Relaxed structures from a DFT study of these cases:
- a single Ru adatom on α-cristobalite SiO2(101) with 4.9 single silanols per nm²
- a 2-atom Ru cluster on α-cristobalite SiO2(101) with 4.9 single silanols per nm²
- a 3-atom Ru cluster on α-cristobalite SiO2(101) with 4.9 single silanols per nm²
- a 4-atom Ru cluster on α-cristobalite SiO2(101) with 4.9 single silanols per nm²
- a 5-atom Ru cluster on α-cristobalite SiO2(101) with 4.9 single silanols per nm²
- a 6-atom Ru cluster on α-cristobalite SiO2(101) with 4.9 single silanols per nm²

They can include metastable forms and reference structures, such as a clean host or a free molecule. Learned potentials proposed many of the starting structures, and made any amorphous part.

A slab (H16O64Ru6Si32, net moment 2 μB), relaxed in PBEsol with the first 40 atoms held:
118
Lattice="12.8567 0 0 -2.0524 12.6918 0 0 0 26.8" pbc="T T F"
H 7.08 2.814 2
H 3.353 5.987 2
H -0.375 9.16 2
H 8.755 12.333 2
H 1.73 0.184 2.474
H 10.859 3.357 2.474
H 7.132 6.53 2.474
H 3.405 9.703 2.474
O 5.86 1.102 3.332
O 2.133 4.275 3.332
O 11.262 7.448 3.332
O 7.535 10.621 3.332
Si 6.589 2.542 3.355
Si 2.862 5.715 3.355
Si -0.866 8.888 3.355
Si 8.264 12.061 3.355
Si 2.254 0.294 3.843
O 9.267 0.518 3.774
Si 11.383 3.467 3.843
O 5.539 3.691 3.774
Si 7.656 6.64 3.843
O 1.812 6.864 3.774
Si 3.929 9.813 3.843
O 10.941 10.037 3.774
O 0 2.816 3.898
O 9.129 5.989 3.898
O 5.402 9.162 3.898
O 1.675 12.335 3.898
Si 5.232 0.017 4.345
O 2.383 1.84 4.29
Si 1.505 3.19 4.345
O 11.512 5.013 4.29
Si 10.634 6.363 4.345
O 7.785 8.186 4.29
Si 6.907 9.536 4.345
O 4.058 11.359 4.29
O 7.806 2.578 4.414
O 4.078 5.75 4.414
O 0.351 8.923 4.414
O 9.48 12.096 4.414
Si 1.659 8.073 4.829
Si 9.105 1.72 4.862
O 10.418 2.667 4.882
Si 5.379 4.888 4.857
O 6.679 5.854 4.883
O 2.963 9.031 4.88
Si 10.787 11.237 4.871
O -0.769 12.201 4.877
O 5.275 0.716 5.813
O 1.472 3.841 5.828
O 10.733 6.958 5.858
O 6.851 10.018 5.904
O 1.494 7.454 6.301
O 8.882 1.143 6.362
O 5.18 4.282 6.353
O 10.637 10.685 6.39
O 1.818 11.742 7.223
Si 4.671 0.45 7.285
Si 0.93 3.702 7.348
O 9.229 5.338 7.251
Si 10.094 6.71 7.336
Si 6.339 9.909 7.439
O 0.162 2.28 7.501
O 9.107 7.978 7.616
O 3.627 1.607 7.732
O 5.381 11.182 7.727
O 0.028 4.961 7.774
Si 1.953 7.799 7.803
O 5.454 8.574 7.766
Si 9.476 1.363 7.862
Si 5.786 4.466 7.85
Si -1.688 10.899 7.921
O 10.933 0.668 7.973
O 7.251 3.836 8.003
O 3.328 6.968 8.121
O 2.281 9.355 8.095
O -0.194 10.295 8.13
O 9.666 2.919 8.247
O 5.839 6.046 8.227
O 2.239 3.749 8.309
O -1.583 12.47 8.313
O 5.854 0.475 8.39
Si 8.771 4.275 8.399
Si 1.359 10.671 8.357
Si 12.415 1.115 8.46
Si 4.863 7.29 8.529
O 7.59 9.963 8.462
O 11.127 6.636 8.581
O 0.689 7.382 8.709
Si 3.465 2.83 8.77
Si 8.907 9.06 8.809
Si 5.129 12.349 8.824
O 8.466 0.635 8.915
O 4.82 3.689 8.903
O 10.167 10.086 8.903
Si -0.271 5.988 9.058
O 8.891 4.882 9.886
O 1.615 11.258 9.859
O 12.333 1.612 10.014
O 4.693 7.411 10.194
O 8.613 8.321 10.231
H 2.542 11.25 10.172
H 0.096 2.326 10.316
O 2.983 2.299 10.272
H 8.968 7.415 10.319
O 4.722 11.742 10.291
H 9.687 4.509 10.427
H 3.307 1.472 10.67
H 11.083 2.985 10.743
H 5.497 7.405 10.744
Ru 2.877 6.202 10.913
Ru 0.803 7.105 10.937
H 5.429 11.415 10.869
O 10.951 3.901 11.078
Ru 1.903 3.988 11.219
Ru -0.233 4.889 11.224
Ru 2.488 5.295 12.988
Ru 0.405 6.221 13.015

A slab (H16O64Ru6Si32, net moment 2 μB), relaxed in rev-vdW-DF2 with the first 40 atoms held:
118
Lattice="12.8567 0 0 -2.0524 12.6918 0 0 0 26.8" pbc="T T F"
H 7.08 2.814 2
H 3.353 5.987 2
H -0.375 9.16 2
H 8.755 12.333 2
H 1.73 0.184 2.474
H 10.859 3.357 2.474
H 7.132 6.53 2.474
H 3.405 9.703 2.474
O 5.86 1.102 3.332
O 2.133 4.275 3.332
O 11.262 7.448 3.332
O 7.535 10.621 3.332
Si 6.589 2.542 3.355
Si 2.862 5.715 3.355
Si -0.866 8.888 3.355
Si 8.264 12.061 3.355
Si 2.254 0.294 3.843
O 9.267 0.518 3.774
Si 11.383 3.467 3.843
O 5.539 3.691 3.774
Si 7.656 6.64 3.843
O 1.812 6.864 3.774
Si 3.929 9.813 3.843
O 10.941 10.037 3.774
O 0 2.816 3.898
O 9.129 5.989 3.898
O 5.402 9.162 3.898
O 1.675 12.335 3.898
Si 5.232 0.017 4.345
O 2.383 1.84 4.29
Si 1.505 3.19 4.345
O 11.512 5.013 4.29
Si 10.634 6.363 4.345
O 7.785 8.186 4.29
Si 6.907 9.536 4.345
O 4.058 11.359 4.29
O 7.806 2.578 4.414
O 4.078 5.75 4.414
O 0.351 8.923 4.414
O 9.48 12.096 4.414
Si 1.655 8.067 4.847
Si 9.104 1.718 4.865
O 10.419 2.667 4.893
Si 5.375 4.885 4.859
O 6.682 5.849 4.894
O 2.964 9.026 4.888
Si 10.784 11.234 4.875
O -0.767 12.198 4.89
O 5.273 0.697 5.827
O 1.493 3.861 5.827
O 10.736 6.973 5.858
O 6.878 10.067 5.887
O 5.142 4.246 6.338
O 1.464 7.447 6.319
O 8.869 1.13 6.363
O 10.608 10.659 6.385
O 9.292 5.274 7.206
O 1.889 11.635 7.23
Si 4.684 0.382 7.301
Si 0.968 3.632 7.345
Si 10.102 6.689 7.335
O 0.248 2.164 7.396
Si 6.329 9.889 7.403
O 9.055 7.909 7.641
O 5.484 8.504 7.615
O 5.335 11.129 7.73
O 3.601 1.504 7.761
Si 5.779 4.404 7.825
O -0.003 4.811 7.844
Si 1.942 7.686 7.844
O 10.967 0.629 7.912
Si 9.497 1.31 7.855
O 7.255 3.76 7.905
Si -1.681 10.82 7.911
O 3.364 6.883 8.069
O -0.187 10.2 8.059
O 5.875 5.983 8.206
O 2.274 9.242 8.204
O 9.684 2.873 8.267
O 2.257 3.671 8.335
Si 8.754 4.221 8.326
O -1.549 12.388 8.34
O 5.869 0.445 8.413
Si 12.462 1.048 8.391
Si 4.9 7.251 8.448
Si 1.36 10.58 8.356
O 7.566 9.944 8.451
O 11.129 6.637 8.585
Si 3.479 2.744 8.799
O 0.719 7.189 8.758
Si 8.87 9.026 8.811
Si 5.138 12.3 8.841
O 8.504 0.563 8.909
O 4.844 3.604 8.887
O 10.168 10.012 8.897
Si -0.388 5.791 9.146
H 11.424 3.604 9.64
O 8.763 4.866 9.825
O 12.32 1.655 9.908
O 1.523 11.237 9.854
O 11.472 4.499 10.044
O 4.781 7.48 10.103
H 9.675 4.83 10.207
O 3.098 2.173 10.32
O 8.523 8.332 10.252
H 2.397 11.134 10.273
O 4.778 11.691 10.32
H 0.239 2.045 10.363
H 8.931 7.466 10.423
H 3.259 1.237 10.543
H 5.601 7.55 10.625
Ru 3.104 6.096 10.927
Ru 0.911 6.799 10.919
H 5.508 11.427 10.901
Ru 2.337 3.871 11.606
Ru 0.174 4.611 11.552
Ru 2.865 5.472 13.17
Ru 0.709 6.214 13.176
